Relaxed surfaces of Hf3N2P2 (R-3m)

Miller indices refer to the conventional cell with roughly a = 3.6 Å, c = 28.8 Å. A slab's termination, or an adsorbate's site, needn't be the most stable one. Unless it was free, the lattice is the bulk crystal's, which may come from another functional.

A (10-11) slab (9 Hf, 6 N and 6 P atoms), relaxed in r2SCAN:
21
Lattice="3.6052 0 0 -1.8026 9.7509 0 0 0 23.6131" pbc="T T F"
P 1.803 1.629 7.472
N 0 5.532 8.122
Hf 0 3.499 8.478
Hf 0 0.244 8.683
Hf 1.803 6.063 9.032
N 1.803 3.979 9.452
P 0 8.385 9.705
P 0 1.794 10.68
N 1.803 6.027 11.154
Hf 1.803 3.852 11.535
Hf 1.803 0.333 11.807
Hf 0 6.565 12.078
N 0 4.39 12.459
P 1.803 8.623 12.933
P 1.803 2.033 13.908
N 0 6.438 14.161
Hf 0 4.355 14.581
Hf 0 0.423 14.93
Hf 1.803 6.918 15.135
N 1.803 4.886 15.491
P 0 8.789 16.141

A (10-11) slab with CO added as an adsorbate (1 C, 18 Hf, 12 N, 1 O and 12 P atoms), relaxed in r2SCAN with the first 22 atoms held:
44
Lattice="7.2105 0 0 -1.8026 9.7509 0 0 0 23.6131" pbc="T T F"
P 1.803 1.629 6.222
P 5.408 1.629 6.222
N 0 5.532 6.872
N 3.605 5.532 6.872
Hf 0 3.499 7.228
Hf 3.605 3.499 7.228
Hf 0 0.244 7.433
Hf 3.605 0.244 7.433
Hf 1.803 6.063 7.782
Hf 5.408 6.063 7.782
N 1.803 3.979 8.202
N 5.408 3.979 8.202
P 0 8.385 8.455
P 3.605 8.385 8.455
P 0 1.794 9.43
P 3.605 1.794 9.43
N 1.803 6.027 9.904
N 5.408 6.027 9.904
Hf 1.803 3.852 10.285
Hf 5.408 3.852 10.285
Hf 1.803 0.333 10.557
Hf 5.408 0.333 10.557
Hf -0.002 6.573 10.824
Hf 3.607 6.574 10.824
N -0.001 4.393 11.209
N 3.606 4.394 11.209
P 1.803 8.624 11.683
P 5.408 8.611 11.654
P 1.818 2.042 12.643
P 5.391 2.042 12.645
N 0.012 6.446 12.912
N 3.593 6.447 12.912
Hf -0.001 4.356 13.327
Hf 3.607 4.355 13.326
Hf 3.605 0.429 13.659
Hf 0 0.477 13.737
Hf 1.803 6.908 13.895
Hf 5.408 6.937 13.859
N 1.802 4.88 14.249
N 5.409 4.897 14.227
P 0.001 8.795 14.89
P 3.604 8.794 14.89
C 0.001 1.731 15.706
O 0 2.252 16.71

A (10-11) slab with CO added as an adsorbate (1 C, 18 Hf, 12 N, 1 O and 12 P atoms), relaxed in r2SCAN with the first 22 atoms held:
44
Lattice="7.2105 0 0 -1.8026 9.7509 0 0 0 23.6131" pbc="T T F"
P 1.803 1.629 6.222
P 5.408 1.629 6.222
N 0 5.532 6.872
N 3.605 5.532 6.872
Hf 0 3.499 7.228
Hf 3.605 3.499 7.228
Hf 0 0.244 7.433
Hf 3.605 0.244 7.433
Hf 1.803 6.063 7.782
Hf 5.408 6.063 7.782
N 1.803 3.979 8.202
N 5.408 3.979 8.202
P 0 8.385 8.455
P 3.605 8.385 8.455
P 0 1.794 9.43
P 3.605 1.794 9.43
N 1.803 6.027 9.904
N 5.408 6.027 9.904
Hf 1.803 3.852 10.285
Hf 5.408 3.852 10.285
Hf 1.803 0.333 10.557
Hf 5.408 0.333 10.557
Hf 0.002 6.582 10.83
Hf 3.603 6.57 10.819
N -0.002 4.401 11.218
N 3.607 4.381 11.205
P 5.434 8.624 11.7
P 1.796 8.653 11.733
P 1.787 2.025 12.545
P 5.429 2.072 12.677
N 3.585 6.41 12.89
N 0.003 6.46 12.929
Hf 3.591 4.315 13.33
Hf -0.006 4.358 13.333
Hf -0.004 0.465 13.737
Hf 3.708 0.552 13.764
Hf 1.831 6.894 13.879
Hf 5.363 6.904 13.853
N 1.8 4.876 14.238
N 5.39 4.881 14.225
P 3.601 8.769 14.91
P -0.065 8.557 15.092
C 1.683 0.593 15.182
O 2.745 1.271 15.483
